Relaxed surfaces of CsNbB2O6 (Pmn21)

Miller indices refer to the conventional cell with roughly a = 7.5 Å, b = 4.0 Å, c = 9.7 Å. A slab's termination, or an adsorbate's site, needn't be the most stable one. Unless it was free, the lattice is the bulk crystal's, which may come from another functional.

A (010) slab (12 B, 6 Cs, 6 Nb and 36 O atoms), relaxed in r2SCAN with the first 24 atoms held:
60
Lattice="7.5789 0 0 0 9.7656 0 0 0 28.8705" pbc="T T F"
O 0 0.017 12.185
Cs 3.789 8.698 12.315
Cs 0 3.815 12.56
O 3.789 4.899 12.69
Nb 0 0.008 13.979
O 1.448 1.323 14.173
O 6.131 1.323 14.173
O 1.338 8.277 14.198
O 6.241 8.277 14.198
O 3.789 1.432 14.297
B 2.553 2.076 14.39
B 5.026 2.076 14.39
B 1.237 6.958 14.48
B 6.342 6.958 14.48
O 0 6.315 14.574
O 2.452 3.394 14.672
O 5.127 3.394 14.672
O 2.342 6.206 14.698
O 5.237 6.206 14.698
Nb 3.789 4.891 14.891
O 0 0.017 16.18
Cs 3.789 8.698 16.31
Cs 0 3.815 16.555
O 3.789 4.899 16.685
O 0 0.357 8.24
Cs 0 3.506 8.503
Nb 0 0.056 9.948
O 1.332 8.304 10.114
O 6.247 8.304 10.114
O 1.434 1.429 10.329
O 6.145 1.429 10.329
O 0 6.308 10.323
B 1.236 6.985 10.298
B 6.343 6.985 10.298
B 2.559 2.146 10.427
B 5.02 2.146 10.427
O 2.486 3.527 10.428
O 5.093 3.527 10.428
O 3.789 1.51 10.524
O 2.359 6.206 10.506
O 5.22 6.206 10.506
Nb 3.789 4.963 10.923
Nb 0 0.08 17.948
O 0 6.393 18.346
O 1.431 1.323 18.364
O 6.148 1.323 18.364
B 1.231 7.029 18.443
B 6.348 7.029 18.443
O 1.304 8.41 18.442
O 6.275 8.41 18.442
O 3.789 1.425 18.547
O 2.356 6.312 18.541
O 5.223 6.312 18.541
B 2.553 2.102 18.572
B 5.025 2.102 18.572
O 2.457 3.422 18.756
O 5.122 3.422 18.756
Nb 3.789 4.939 18.922
Cs 3.789 8.388 20.367
O 3.789 5.24 20.63
